Relaxed point defects in ScBe3N3 (P63/mmc)

Each is one defect in a periodic cell, named by the atoms that it adds and removes. Nearby atoms may have rearranged, and its site needn't be the most stable one. Unless it was free, the lattice is the bulk crystal's, which may come from another functional.

Be in place of one N atom (Be55N53Sc18, charge +4, atomic moments summing to 0.5 μB), loosely relaxed in r2SCAN:
126
Lattice="8.9066 0 0 4.4533 7.7133 0 0 0 14.8953" pbc="T T T"
Sc 2.985 0.017 0.003
Sc 4.462 2.586 -0.001
Sc 8.933 5.142 0.003
Sc 5.961 5.152 0.054
N 1.47 0.901 1.344
N 8.938 3.392 1.347
N 2.962 3.422 1.355
N 5.962 3.418 1.403
N 4.458 6.023 1.404
N 4.48 0.873 1.461
N 7.503 0.903 1.518
N 7.465 6.023 1.458
N 10.42 6.012 1.461
Be 9.009 1.771 1.869
Be 5.943 1.795 2.023
Be 11.948 6.817 2.022
Be 8.924 6.864 2.017
Be 2.813 1.8 2.058
Be 10.389 4.104 2.059
Be 7.485 4.209 2.089
Be 4.448 4.28 2.084
Be 5.905 6.947 2.088
Be 7.462 0.878 3.247
Be 4.342 0.944 3.304
Be 10.412 5.857 3.306
Be 7.416 5.995 3.5
N 5.977 1.627 3.724
N 2.963 1.744 3.716
Be 5.95 3.469 3.712
N 4.463 4.289 3.73
N 7.432 4.297 3.739
N 10.416 4.262 3.717
Be 4.496 5.988 3.706
N 5.955 6.855 3.737
N 9.007 6.912 3.714
N 11.82 6.931 3.723
Be 2.996 3.442 3.774
Be 1.758 0.714 4.136
Be 8.921 3.734 4.135
Be 10.384 7.708 4.188
Be 3.119 1.79 5.378
Be 5.97 1.822 5.429
Be 4.476 4.297 5.399
Be 7.326 4.341 5.401
Be 10.532 4.375 5.378
Be 5.939 6.739 5.4
Be 8.822 6.805 5.403
Be 11.986 6.827 5.428
Be 8.871 1.692 5.499
N 1.475 0.877 5.913
N 8.921 3.407 5.914
N 4.486 0.872 6.097
N 7.462 0.878 6.081
N 5.954 3.446 6.078
N 3.012 3.451 6.068
N 4.478 6.002 6.079
N 7.427 6 6.102
N 10.422 6.017 6.098
Sc 5.957 0.011 7.446
Sc 1.52 2.588 7.423
Sc 0.028 0.006 7.492
Sc 2.994 0.013 7.453
Sc 4.481 2.585 7.488
Sc 7.441 2.588 7.493
Sc 2.998 5.155 7.487
Sc 5.96 5.153 7.509
Sc 8.93 5.155 7.454
N 2.982 1.73 8.773
N 5.971 1.731 8.807
N 8.949 1.738 8.767
N 4.481 4.301 8.835
N 7.459 4.301 8.806
N 10.412 4.289 8.772
N 5.97 6.881 8.806
N 8.927 6.869 8.783
N 11.908 6.877 8.806
Be 1.513 0.889 9.522
Be 4.478 0.859 9.528
Be 7.441 0.867 9.533
Be 2.973 3.43 9.526
Be 5.965 3.43 9.541
Be 8.949 3.436 9.521
Be 4.471 6.02 9.541
Be 7.463 6.022 9.53
Be 10.407 6.018 9.527
Be 4.475 4.296 11.097
Be 7.445 4.298 11.132
Be 5.961 6.868 11.132
N 1.512 0.871 11.166
N 4.48 0.869 11.173
N 7.445 0.87 11.172
Be 2.992 1.724 11.187
Be 5.959 1.725 11.157
Be 8.927 1.725 11.203
N 2.994 3.442 11.167
N 5.964 3.444 11.18
N 8.932 3.445 11.165
Be 10.412 4.298 11.186
N 4.48 6.014 11.18
N 7.451 6.015 11.179
N 10.414 6.016 11.172
Be 8.928 6.867 11.169
Be 11.897 6.867 11.155
Be 1.52 0.844 12.797
Be 4.475 0.873 12.819
Be 7.435 0.864 12.809
Be 3.023 3.458 12.799
Be 5.943 3.469 12.819
Be 8.914 3.463 12.796
Be 4.492 5.982 12.818
Be 7.433 6.004 12.827
Be 10.416 6.009 12.818
N 3.01 1.717 13.535
N 8.919 1.721 13.517
N 10.413 4.321 13.534
N 5.959 1.717 13.577
N 4.485 4.304 13.581
N 7.448 4.313 13.579
N 5.974 6.864 13.579
N 8.943 6.877 13.595
N 11.888 6.873 13.576
Sc 0.029 0 14.833
Sc 1.51 2.588 14.782
Sc 7.442 2.595 14.834
Sc 5.959 0.008 14.874
Sc 2.986 5.139 14.893

Be in place of one Sc atom (Be55N54Sc17, charge -1), loosely relaxed in r2SCAN:
126
Lattice="8.9066 0 0 4.4533 7.7133 0 0 0 14.8953" pbc="T T T"
Sc 2.906 0.007 0.045
Sc 6.002 0.006 0.046
Sc 1.459 2.515 0.047
Sc 4.452 2.573 0.003
Sc 3.008 5.193 0.047
Sc 7.448 2.514 0.053
Sc 5.897 5.192 0.053
N 7.42 5.996 1.348
N 10.388 5.997 1.347
N 4.451 0.855 1.351
N 2.966 3.426 1.352
N 5.936 3.426 1.353
N 8.903 3.427 1.35
N 4.451 5.964 1.448
N 1.514 0.874 1.459
N 7.391 0.873 1.45
Be 8.907 1.606 2.04
Be 5.847 6.91 2.04
Be 11.961 6.907 2.043
Be 2.969 1.714 2.077
Be 5.932 1.715 2.08
Be 4.452 4.279 2.079
Be 7.41 4.278 2.058
Be 10.404 4.278 2.057
Be 8.906 6.872 2.057
Be 1.496 0.864 3.585
Be 7.415 0.864 3.595
Be 4.456 5.99 3.596
Be 4.454 0.863 3.731
N 2.977 1.718 3.731
N 5.925 1.718 3.731
N 8.904 1.709 3.71
Be 2.974 3.427 3.731
Be 5.936 3.427 3.732
Be 8.908 3.412 3.656
N 4.451 4.271 3.731
N 7.419 4.282 3.71
N 10.389 4.283 3.71
Be 7.409 6.009 3.658
Be 10.405 6.008 3.664
N 5.932 6.855 3.71
N 8.904 6.855 3.71
N 11.875 6.855 3.711
Be 2.952 1.704 5.369
Be 5.952 1.705 5.371
Be 8.908 1.697 5.352
Be 4.453 4.302 5.37
Be 7.436 4.293 5.362
Be 10.377 4.292 5.362
Be 8.905 6.841 5.362
Be 5.924 6.866 5.352
Be 11.889 6.865 5.353
N 1.481 0.854 6.11
N 4.45 0.851 6.092
N 7.419 0.854 6.111
N 2.963 3.427 6.091
N 5.937 3.427 6.092
N 8.904 3.431 6.094
N 4.45 5.997 6.11
N 7.423 5.994 6.094
N 10.383 5.994 6.094
Sc 0.004 0 7.445
Sc 2.967 -0.001 7.442
Sc 5.937 0 7.442
Sc 1.485 2.57 7.442
Sc 4.453 2.572 7.443
Sc 7.424 2.574 7.442
Sc 2.97 5.142 7.441
Sc 5.94 5.145 7.442
Sc 8.905 5.143 7.452
N 2.973 1.717 8.813
N 5.939 1.717 8.813
N 8.909 1.719 8.811
N 4.457 4.286 8.813
N 7.425 4.288 8.817
N 10.394 4.288 8.816
N 5.943 6.858 8.812
N 8.909 6.859 8.816
N 11.876 6.858 8.809
Be 4.454 0.849 9.521
Be 1.486 0.859 9.518
Be 7.422 0.858 9.517
Be 2.962 3.434 9.521
Be 5.947 3.433 9.522
Be 8.907 3.426 9.53
Be 4.454 5.999 9.517
Be 7.42 6.001 9.53
Be 10.395 6.002 9.529
Be 4.452 4.272 11.15
N 1.496 0.865 11.162
N 4.456 0.86 11.177
N 7.416 0.865 11.162
Be 2.977 1.719 11.151
Be 5.926 1.719 11.15
Be 8.905 1.707 11.198
N 2.972 3.43 11.177
N 5.94 3.43 11.178
N 8.91 3.428 11.186
Be 7.418 4.283 11.203
Be 10.393 4.283 11.199
N 4.457 5.991 11.162
N 7.423 6.003 11.186
N 10.397 6.004 11.185
Be 5.931 6.859 11.199
Be 8.906 6.858 11.198
Be 11.88 6.859 11.2
Be 4.455 0.845 12.843
Be 1.539 0.89 12.803
Be 7.365 0.896 12.802
Be 2.959 3.436 12.844
Be 5.951 3.436 12.845
Be 8.906 3.437 12.832
Be 4.457 5.93 12.802
Be 7.429 5.995 12.832
Be 10.387 5.997 12.832
N 8.909 1.629 13.519
N 2.962 1.711 13.545
N 5.949 1.711 13.545
N 4.455 4.298 13.543
N 7.417 4.283 13.533
N 10.402 4.282 13.534
N 5.865 6.903 13.52
N 8.909 6.868 13.536
N 11.952 6.902 13.519
Be 13.356 7.71 14.002
Sc 8.91 5.142 14.881

Sc in place of one N atom (Be54N53Sc19, charge +2), loosely relaxed in r2SCAN:
126
Lattice="8.9066 0 0 4.4533 7.7133 0 0 0 14.8953" pbc="T T T"
Sc 4.454 2.551 0.033
Sc 10.399 7.7 -0.001
N 1.457 0.832 1.315
N 7.453 0.831 1.312
N 4.451 6.021 1.35
N 2.947 3.432 1.408
N 5.951 3.432 1.438
N 4.456 0.845 1.495
N 8.903 3.357 1.475
N 7.419 5.998 1.455
N 10.389 5.995 1.454
Be 8.906 1.515 1.765
Be 7.385 4.286 2.006
Be 10.437 4.279 2.006
Be 8.905 6.862 1.999
Be 5.772 6.957 2.045
Be 12.04 6.954 2.044
Be 2.853 1.707 2.078
Be 6.048 1.693 2.072
Be 4.437 4.308 2.062
Be 7.255 6.114 3.306
Be 10.557 6.113 3.302
Be 4.457 0.888 3.449
Be 5.897 3.442 3.602
N 2.893 1.737 3.735
N 6.002 1.736 3.728
Sc 8.916 3.004 3.664
Be 3.01 3.442 3.688
N 4.45 4.274 3.719
N 7.432 4.441 3.728
N 10.377 4.444 3.729
N 8.903 6.808 3.704
N 5.883 6.857 3.716
N 11.928 6.859 3.713
Be 4.454 5.976 3.764
Be 1.542 0.738 4.098
Be 7.368 0.744 4.094
Be 8.905 5.253 4.105
Be 3.046 1.736 5.389
Be 5.853 1.753 5.379
Be 4.46 4.255 5.397
Be 7.282 4.292 5.421
Be 10.515 4.293 5.428
Be 5.953 6.707 5.389
Be 11.859 6.705 5.384
Be 8.9 6.975 5.408
Be 8.904 1.514 5.552
N 1.487 0.776 6.003
N 7.418 0.778 6.006
N 8.904 3.328 5.956
N 4.453 0.85 6.085
N 2.973 3.404 6.074
N 5.926 3.403 6.084
N 4.452 5.93 6.072
N 7.42 5.952 6.104
N 10.387 5.951 6.104
Sc 8.907 5.107 7.449
Sc 1.474 2.518 7.456
Sc 4.452 2.533 7.501
Sc 7.426 2.517 7.454
Sc 2.969 5.102 7.509
Sc 5.931 5.096 7.507
Sc 4.448 7.652 7.471
Sc 7.415 7.667 7.465
Sc 10.401 7.671 7.455
N 2.967 1.672 8.803
N 5.945 1.67 8.803
N 8.911 1.662 8.776
N 4.457 4.243 8.839
N 7.434 4.23 8.802
N 10.387 4.226 8.795
N 5.943 6.812 8.817
N 8.912 6.808 8.805
N 11.876 6.814 8.813
Be 1.47 0.811 9.53
Be 4.456 0.795 9.531
Be 7.434 0.813 9.529
Be 2.944 3.377 9.534
Be 5.962 3.378 9.532
Be 8.906 3.377 9.527
Be 4.454 5.982 9.541
Be 7.434 5.965 9.535
Be 10.382 5.969 9.535
Be 4.452 4.242 11.097
N 1.495 0.82 11.168
N 4.456 0.82 11.175
N 7.417 0.821 11.168
Be 2.971 1.672 11.156
Be 5.933 1.673 11.151
N 2.971 3.39 11.176
N 5.94 3.39 11.174
N 8.91 3.397 11.167
Be 7.423 4.247 11.175
Be 10.387 4.247 11.178
N 4.456 5.957 11.173
N 7.43 5.959 11.172
N 10.39 5.959 11.172
Be 5.942 6.811 11.202
Be 8.905 6.812 11.198
Be 11.87 6.812 11.202
Be 8.905 1.674 11.277
Be 1.525 0.822 12.799
Be 4.455 0.835 12.828
Be 7.379 0.82 12.801
Be 2.993 3.391 12.822
Be 5.91 3.394 12.82
Be 8.908 3.414 12.804
Be 4.455 5.929 12.804
Be 7.422 5.966 12.818
Be 10.391 5.97 12.819
N 8.909 1.691 13.454
N 7.435 4.259 13.54
N 10.385 4.259 13.545
N 5.967 6.803 13.494
N 8.908 6.814 13.537
N 11.856 6.803 13.5
N 2.991 1.678 13.554
N 5.923 1.678 13.556
N 4.458 4.243 13.573
Sc 4.455 7.692 14.747
Sc 1.479 2.547 14.837
Sc 7.423 2.55 14.839
Sc 2.974 5.13 14.877
Sc 5.931 5.131 14.879
Sc 8.905 5.133 14.864
Sc 7.409 7.7 14.89

Sc in place of one N atom (Be54N53Sc19, charge +4), loosely relaxed in r2SCAN:
126
Lattice="8.9066 0 0 4.4533 7.7133 0 0 0 14.8953" pbc="T T T"
Sc 4.451 2.547 0.046
N 1.442 0.829 1.313
N 7.464 0.827 1.309
N 4.451 6.008 1.337
N 2.945 3.421 1.386
N 5.958 3.419 1.385
N 7.425 5.978 1.449
N 4.451 0.828 1.47
N 8.905 3.308 1.491
N 10.384 5.978 1.45
Be 8.903 1.495 1.765
Be 7.358 4.272 2.02
Be 10.452 4.27 2.018
Be 5.763 6.949 2.047
Be 8.904 6.856 2.002
Be 12.051 6.952 2.047
Be 2.854 1.722 2.08
Be 6.047 1.724 2.079
Be 4.455 4.289 2.079
Be 7.258 6.117 3.304
Be 10.558 6.12 3.299
Be 4.456 0.888 3.461
N 2.898 1.736 3.735
N 5.996 1.736 3.733
Sc 8.915 3.031 3.683
N 4.453 4.276 3.732
N 7.438 4.444 3.74
N 10.378 4.452 3.738
N 8.903 6.82 3.703
N 5.885 6.855 3.714
N 11.929 6.859 3.712
Be 3.021 3.436 3.775
Be 5.892 3.437 3.781
Be 4.455 5.977 3.779
Be 1.568 0.729 4.1
Be 7.345 0.737 4.096
Be 8.909 5.287 4.13
Be 3.045 1.728 5.391
Be 5.857 1.729 5.389
Be 4.451 4.275 5.41
Be 7.3 4.302 5.439
Be 10.512 4.3 5.44
Be 5.955 6.704 5.388
Be 11.855 6.705 5.386
Be 8.901 6.988 5.411
Be 8.902 1.492 5.538
N 1.481 0.777 6
N 7.42 0.778 6.004
N 8.906 3.317 5.954
N 4.451 0.848 6.093
N 2.972 3.405 6.06
N 5.931 3.405 6.056
N 4.453 5.931 6.08
N 10.381 5.949 6.104
N 7.427 5.952 6.103
Sc 1.486 2.521 7.458
Sc 4.45 2.535 7.493
Sc 7.417 2.524 7.458
Sc 2.97 5.099 7.507
Sc 5.934 5.095 7.507
Sc 8.903 5.105 7.456
Sc 4.448 7.637 7.477
Sc 7.413 7.67 7.469
Sc 10.396 7.667 7.465
N 2.968 1.677 8.794
N 5.947 1.678 8.793
N 8.91 1.67 8.764
N 4.457 4.246 8.835
N 7.432 4.232 8.797
N 10.39 4.233 8.793
N 5.942 6.82 8.806
N 8.909 6.814 8.796
N 11.878 6.819 8.806
Be 1.476 0.817 9.523
Be 4.454 0.806 9.528
Be 7.43 0.816 9.523
Be 2.948 3.379 9.531
Be 5.957 3.379 9.531
Be 8.908 3.385 9.52
Be 4.453 5.974 9.538
Be 7.432 5.963 9.532
Be 10.381 5.965 9.532
Be 2.97 1.677 11.141
Be 5.933 1.677 11.14
Be 4.451 4.242 11.08
N 1.491 0.825 11.16
N 4.456 0.822 11.172
N 7.42 0.825 11.16
Be 8.905 1.679 11.212
N 2.97 3.392 11.171
N 5.941 3.392 11.171
N 8.909 3.397 11.163
Be 7.422 4.247 11.153
Be 10.388 4.247 11.155
N 4.456 5.96 11.166
N 7.429 5.962 11.171
N 10.389 5.963 11.171
Be 5.939 6.816 11.168
Be 8.905 6.817 11.155
Be 11.87 6.817 11.171
Be 1.522 0.826 12.785
Be 4.453 0.84 12.82
Be 7.384 0.826 12.784
Be 3.006 3.402 12.809
Be 5.899 3.402 12.808
Be 8.907 3.412 12.796
Be 4.452 5.909 12.785
Be 7.422 5.967 12.812
Be 10.392 5.967 12.812
N 8.911 1.705 13.495
N 5.966 6.821 13.52
N 11.855 6.821 13.518
N 2.988 1.687 13.564
N 5.925 1.685 13.563
N 4.457 4.256 13.571
N 7.434 4.272 13.564
N 10.387 4.272 13.562
N 8.911 6.823 13.585
Sc 4.45 7.664 14.725
Sc 1.495 2.544 14.82
Sc 7.402 2.543 14.816
Sc 2.97 5.121 14.889
Sc 5.93 5.12 14.887
Sc 8.906 5.116 14.873
Sc 7.41 7.686 14.888
Sc 10.397 7.684 14.891

Sc in place of one N atom (Be54N53Sc19, charge +6), loosely relaxed in r2SCAN:
126
Lattice="8.9066 0 0 4.4533 7.7133 0 0 0 14.8953" pbc="T T T"
Sc 5.95 5.166 0.001
Sc 11.87 5.164 0.001
Sc 8.911 5.168 0.067
N 1.473 0.871 1.283
N 4.449 0.881 1.286
N 7.426 0.87 1.284
N 2.969 3.439 1.292
N 5.929 3.44 1.291
N 8.903 3.428 1.327
N 4.449 6.023 1.292
N 7.406 6.022 1.331
N 10.399 6.022 1.334
Be 2.978 1.732 2.027
Be 5.928 1.733 2.027
Be 8.905 1.725 2.034
Be 4.452 4.288 2.032
Be 7.405 4.284 2.043
Be 10.407 4.284 2.043
Be 5.933 6.878 2.03
Be 8.905 6.903 2.037
Be 11.88 6.879 2.029
Be 2.966 3.439 3.649
Be 8.908 3.44 3.612
Be 4.455 6.022 3.645
Be 7.43 6.012 3.585
Be 10.385 6.012 3.579
Be 1.48 0.873 3.659
Be 4.454 0.87 3.67
Be 7.429 0.874 3.66
N 2.964 1.726 3.662
N 5.936 1.727 3.662
N 8.904 1.726 3.667
Be 5.942 3.44 3.652
N 4.448 4.294 3.676
N 7.418 4.293 3.672
N 10.388 4.293 3.671
N 5.937 6.866 3.66
N 8.904 6.869 3.658
N 11.87 6.866 3.66
Be 2.993 1.715 5.284
Be 5.915 1.713 5.284
Be 8.908 1.765 5.294
Be 4.444 4.311 5.305
Be 7.42 4.332 5.299
Be 10.394 4.335 5.297
Be 6.01 6.814 5.268
Be 8.906 6.846 5.281
Be 11.799 6.819 5.267
N 4.448 0.878 6.014
N 7.414 0.876 6.044
N 4.454 5.976 6.049
N 7.417 6.001 6.046
N 10.392 5.999 6.049
N 1.478 0.879 6.052
N 2.957 3.449 6.069
N 5.946 3.449 6.074
N 8.903 3.407 6.093
Sc 4.45 7.641 7.156
Sc 2.991 0.012 7.329
Sc 5.916 0.016 7.329
Sc 1.562 2.621 7.305
Sc 7.349 2.617 7.305
Sc 4.46 2.585 7.38
Sc 5.962 5.161 7.425
Sc 8.906 5.155 7.37
Sc 11.862 5.166 7.433
N 4.458 4.234 8.747
N 3.007 1.733 8.761
N 5.903 1.735 8.76
N 7.449 4.271 8.789
N 10.374 4.281 8.792
N 8.908 6.868 8.793
N 5.974 6.959 8.761
N 11.839 6.973 8.765
Be 4.454 0.954 9.497
Be 2.958 3.378 9.547
Be 5.955 3.375 9.545
Be 7.472 6.014 9.523
Be 10.355 6.017 9.524
Be 8.912 3.884 9.618
Be 4.477 5.506 9.646
Be 2.223 0.659 9.681
Be 6.689 0.666 9.682
Sc 8.909 0.03 10.083
Be 8.909 6.881 11.15
N 1.521 0.892 11.153
N 4.457 0.879 11.167
N 7.392 0.895 11.157
N 2.975 3.46 11.201
N 5.938 3.459 11.2
N 8.911 3.523 11.178
Be 7.387 4.313 11.247
N 4.456 6.027 11.191
N 7.458 6.011 11.182
N 10.366 6.013 11.184
Be 10.427 4.314 11.251
Be 3.03 1.797 11.481
Be 5.875 1.797 11.483
Be 4.453 4.203 11.489
Be 8.898 1.936 11.581
Be 6.069 6.762 11.624
Be 11.749 6.765 11.622
Be 4.455 0.793 12.826
Be 2.91 3.49 12.845
Be 6.001 3.49 12.845
Be 7.562 5.965 12.85
Be 1.504 0.892 12.851
Be 7.404 0.892 12.854
Be 8.909 3.597 12.857
Be 4.456 5.997 12.886
Be 10.26 5.97 12.851
N 2.96 1.729 13.432
N 5.948 1.729 13.434
N 8.907 1.749 13.375
N 4.454 4.321 13.444
N 5.942 6.876 13.405
N 11.872 6.874 13.407
N 7.442 4.32 13.517
N 10.374 4.322 13.517
N 8.908 6.86 13.535
Sc 4.455 2.592 14.849
Sc 2.977 0.021 14.89
Sc 5.937 0.019 14.89
Sc 8.909 0.023 14.885
Sc 7.431 2.601 14.889
Sc 10.391 2.601 14.888

Sc in place of one N atom (Be54N53Sc19, charge +3, atomic moments summing to 0.7 μB), loosely relaxed in r2SCAN:
126
Lattice="8.9066 0 0 4.4533 7.7133 0 0 0 14.8953" pbc="T T T"
Sc 4.451 2.552 0.043
N 1.452 0.828 1.305
N 7.453 0.826 1.302
N 4.45 6.015 1.339
N 2.945 3.425 1.395
N 5.956 3.423 1.42
N 7.425 5.985 1.449
N 10.386 5.986 1.45
N 4.456 0.832 1.477
N 8.905 3.344 1.462
Be 8.904 1.512 1.781
Be 7.385 4.279 2.011
Be 10.439 4.276 2.013
Be 8.905 6.857 2.003
Be 2.852 1.709 2.081
Be 6.048 1.695 2.078
Be 4.438 4.31 2.071
Be 5.765 6.958 2.052
Be 12.044 6.955 2.052
Be 7.253 6.108 3.309
Be 10.559 6.11 3.31
Be 4.456 0.881 3.469
Be 5.896 3.437 3.632
N 2.893 1.732 3.735
N 6.001 1.732 3.731
Sc 8.915 2.97 3.677
Be 3.013 3.437 3.724
N 4.451 4.273 3.724
N 7.432 4.433 3.728
N 10.38 4.439 3.731
N 8.903 6.803 3.704
N 5.883 6.855 3.718
N 11.928 6.858 3.718
Be 4.454 5.976 3.796
Be 1.548 0.732 4.112
Be 7.362 0.739 4.11
Be 8.904 5.248 4.105
Be 3.045 1.732 5.391
Be 5.851 1.75 5.385
Be 4.463 4.253 5.404
Be 7.286 4.289 5.426
Be 10.513 4.292 5.433
Be 5.958 6.704 5.393
Be 11.855 6.704 5.391
Be 8.9 6.973 5.41
Be 8.903 1.512 5.553
N 1.488 0.774 6.008
N 7.417 0.776 6.014
N 8.904 3.325 5.967
N 4.45 0.848 6.089
N 2.974 3.4 6.071
N 5.928 3.401 6.086
N 4.453 5.93 6.073
N 7.422 5.95 6.104
N 10.385 5.948 6.107
Sc 8.905 5.106 7.45
Sc 1.476 2.516 7.455
Sc 4.452 2.535 7.5
Sc 7.426 2.518 7.455
Sc 2.973 5.098 7.506
Sc 5.931 5.096 7.508
Sc 4.452 7.654 7.469
Sc 7.415 7.669 7.466
Sc 10.396 7.671 7.456
N 2.967 1.675 8.804
N 5.945 1.673 8.805
N 8.911 1.666 8.779
N 4.457 4.245 8.843
N 7.432 4.233 8.806
N 10.389 4.23 8.798
N 5.943 6.817 8.818
N 8.91 6.812 8.806
N 11.878 6.816 8.811
Be 1.473 0.815 9.525
Be 4.456 0.8 9.528
Be 7.431 0.814 9.524
Be 2.945 3.379 9.531
Be 5.961 3.379 9.532
Be 8.907 3.384 9.523
Be 4.453 5.981 9.537
Be 7.433 5.965 9.531
Be 10.381 5.968 9.529
Be 2.971 1.677 11.134
Be 5.933 1.678 11.133
Be 4.452 4.245 11.078
N 1.493 0.825 11.165
N 4.456 0.824 11.173
N 7.419 0.826 11.164
Be 8.905 1.68 11.226
N 2.971 3.394 11.173
N 5.941 3.394 11.174
N 8.91 3.399 11.165
Be 7.422 4.25 11.152
Be 10.388 4.251 11.158
N 4.456 5.962 11.169
N 7.429 5.964 11.171
N 10.39 5.964 11.17
Be 5.941 6.817 11.169
Be 8.905 6.817 11.166
Be 11.871 6.817 11.176
Be 1.522 0.826 12.79
Be 4.454 0.842 12.822
Be 7.383 0.828 12.791
Be 3 3.398 12.813
Be 5.906 3.4 12.814
Be 8.906 3.416 12.798
Be 4.456 5.925 12.792
Be 7.42 5.97 12.812
Be 10.392 5.972 12.811
N 8.91 1.705 13.482
N 5.966 6.818 13.515
N 11.856 6.819 13.512
N 2.99 1.69 13.564
N 5.924 1.69 13.564
N 4.459 4.256 13.576
N 7.432 4.273 13.557
N 10.388 4.272 13.555
N 8.91 6.827 13.561
Sc 4.451 7.688 14.742
Sc 1.482 2.543 14.831
Sc 7.421 2.545 14.832
Sc 2.973 5.126 14.882
Sc 5.93 5.127 14.888
Sc 8.906 5.126 14.865
Sc 7.411 7.692 14.889
Sc 10.397 7.692 14.891

Sc in place of one N atom (Be54N53Sc19, charge +5, atomic moments summing to 0.6 μB), loosely relaxed in r2SCAN:
126
Lattice="8.9066 0 0 4.4533 7.7133 0 0 0 14.8953" pbc="T T T"
Sc 4.451 2.549 0.045
N 1.431 0.854 1.322
N 7.475 0.851 1.321
N 4.452 6.02 1.347
N 2.949 3.42 1.39
N 5.955 3.421 1.39
N 4.453 0.833 1.483
N 8.907 3.306 1.48
N 7.426 5.98 1.45
N 10.385 5.981 1.451
Be 8.904 1.563 1.644
Be 7.363 4.264 2.006
Be 10.446 4.259 2.006
Be 8.905 6.851 1.997
Be 5.751 6.976 2.05
Be 12.058 6.974 2.049
Be 2.845 1.729 2.074
Be 6.058 1.73 2.072
Be 4.452 4.297 2.074
Be 7.263 6.103 3.285
Be 10.553 6.101 3.283
Be 4.457 0.881 3.428
N 2.91 1.736 3.739
N 5.99 1.737 3.737
Sc 8.907 2.985 3.669
Be 3.019 3.441 3.733
Be 5.89 3.443 3.733
N 4.452 4.279 3.728
N 7.452 4.413 3.729
N 10.359 4.414 3.728
N 8.904 6.805 3.698
N 5.89 6.858 3.718
N 11.922 6.859 3.717
Be 4.454 5.978 3.756
Be 8.907 5.262 4.123
Be 1.739 0.661 4.186
Be 7.172 0.665 4.189
Be 3.08 1.777 5.405
Be 5.82 1.78 5.403
Be 4.451 4.27 5.41
Be 7.292 4.288 5.433
Be 10.515 4.281 5.434
Be 5.932 6.661 5.398
Be 11.878 6.659 5.395
Be 8.901 6.983 5.4
Be 8.903 1.521 5.623
N 8.905 3.287 5.94
N 1.48 0.783 5.968
N 7.422 0.781 5.97
N 4.451 0.857 6.092
N 2.976 3.406 6.069
N 5.928 3.407 6.068
N 4.452 5.925 6.085
N 7.423 5.945 6.102
N 10.387 5.939 6.101
Sc 8.905 5.108 7.445
Sc 1.49 2.524 7.483
Sc 4.45 2.538 7.515
Sc 7.411 2.522 7.483
Sc 2.968 5.091 7.513
Sc 5.931 5.092 7.512
Sc 4.448 7.626 7.503
Sc 7.418 7.664 7.466
Sc 10.389 7.665 7.462
N 2.967 1.673 8.797
N 5.948 1.673 8.797
N 8.912 1.666 8.762
N 4.458 4.247 8.849
N 7.437 4.234 8.793
N 10.385 4.233 8.795
N 5.944 6.823 8.8
N 8.911 6.815 8.783
N 11.876 6.823 8.801
Be 1.482 0.815 9.529
Be 4.454 0.802 9.533
Be 7.426 0.816 9.529
Be 2.949 3.385 9.542
Be 5.957 3.385 9.541
Be 8.907 3.393 9.528
Be 4.453 5.967 9.545
Be 7.435 5.965 9.533
Be 10.379 5.965 9.535
Be 2.971 1.68 11.145
Be 5.933 1.679 11.146
Be 4.452 4.244 11.078
N 1.492 0.826 11.161
N 4.456 0.823 11.174
N 7.42 0.827 11.162
Be 8.905 1.681 11.214
N 2.971 3.396 11.174
N 5.941 3.396 11.174
N 8.909 3.399 11.165
Be 7.422 4.25 11.16
Be 10.388 4.25 11.162
N 4.456 5.963 11.169
N 7.43 5.967 11.171
N 10.389 5.967 11.172
Be 5.939 6.819 11.174
Be 8.905 6.82 11.17
Be 11.871 6.819 11.177
Be 1.526 0.828 12.781
Be 4.454 0.847 12.821
Be 7.382 0.826 12.781
Be 3.014 3.412 12.806
Be 5.89 3.413 12.805
Be 8.908 3.417 12.792
Be 4.453 5.904 12.785
Be 7.421 5.97 12.813
Be 10.394 5.97 12.814
N 8.912 1.708 13.492
N 5.97 6.827 13.524
N 11.852 6.826 13.522
N 2.993 1.69 13.563
N 5.924 1.689 13.562
N 4.457 4.259 13.576
N 7.432 4.281 13.561
N 10.389 4.281 13.561
N 8.911 6.832 13.592
Sc 4.45 7.656 14.703
Sc 1.504 2.555 14.784
Sc 7.396 2.555 14.782
Sc 2.975 5.126 14.893
Sc 5.927 5.127 14.89
Sc 8.904 5.121 14.864
Sc 7.415 7.692 14.884
Sc 10.391 7.691 14.884
